Relaxed surfaces of Nb3O (R-3c)

Miller indices refer to the conventional cell with roughly a = 5.3 Å, c = 15.1 Å. A slab's termination, or an adsorbate's site, needn't be the most stable one. Unless it was free, the lattice is the bulk crystal's, which may come from another functional.

A (10-14) slab (18 Nb and 6 O atoms), relaxed in RPBE:
24
Lattice="5.2894 0 0 0 7.9182 0 0 0 22.5049" pbc="T T F"
Nb 0.691 2.284 7.838
Nb 4.598 6.243 7.838
O 2.599 1.417 8.278
O 2.69 5.377 8.278
Nb 3.453 3.357 8.529
Nb 1.836 7.316 8.529
Nb 4.382 0.593 9.267
Nb 0.907 4.552 9.267
Nb 1.788 1.68 10.37
Nb 3.502 5.639 10.37
O 0 0.851 11.252
Nb 4.424 2.831 11.252
O 0 4.81 11.252
Nb 0.865 6.79 11.252
Nb 3.502 0.022 12.135
Nb 1.788 3.981 12.135
Nb 0.907 1.109 13.238
Nb 4.382 5.069 13.238
Nb 3.453 2.304 13.976
Nb 1.836 6.264 13.976
O 2.69 0.285 14.227
O 2.599 4.244 14.227
Nb 0.691 3.378 14.667
Nb 4.598 7.337 14.667

A (10-14) slab with CO added as an adsorbate (1 C, 18 Nb and 7 O atoms), relaxed in RPBE with the first 14 atoms held:
26
Lattice="5.2894 0 0 0 7.9182 0 0 0 22.5049" pbc="T T F"
Nb 0.691 2.284 6.588
Nb 4.598 6.243 6.588
O 2.599 1.417 7.028
O 2.69 5.377 7.028
Nb 3.453 3.357 7.279
Nb 1.836 7.316 7.279
Nb 4.382 0.593 8.017
Nb 0.907 4.552 8.017
Nb 1.788 1.68 9.12
Nb 3.502 5.639 9.12
O 0 0.851 10.002
Nb 4.424 2.831 10.002
O 0 4.81 10.002
Nb 0.865 6.79 10.002
Nb 3.462 0.043 10.87
Nb 1.789 3.966 10.896
Nb 0.838 1.192 12.031
Nb 4.406 5.013 11.978
Nb 1.876 6.303 12.682
Nb 3.461 2.308 12.813
O 2.641 0.307 12.969
O 2.622 4.299 12.972
Nb 4.594 7.415 13.445
Nb 0.774 3.499 13.597
C 5.158 1.454 14.04
O 4.586 2.537 14.736
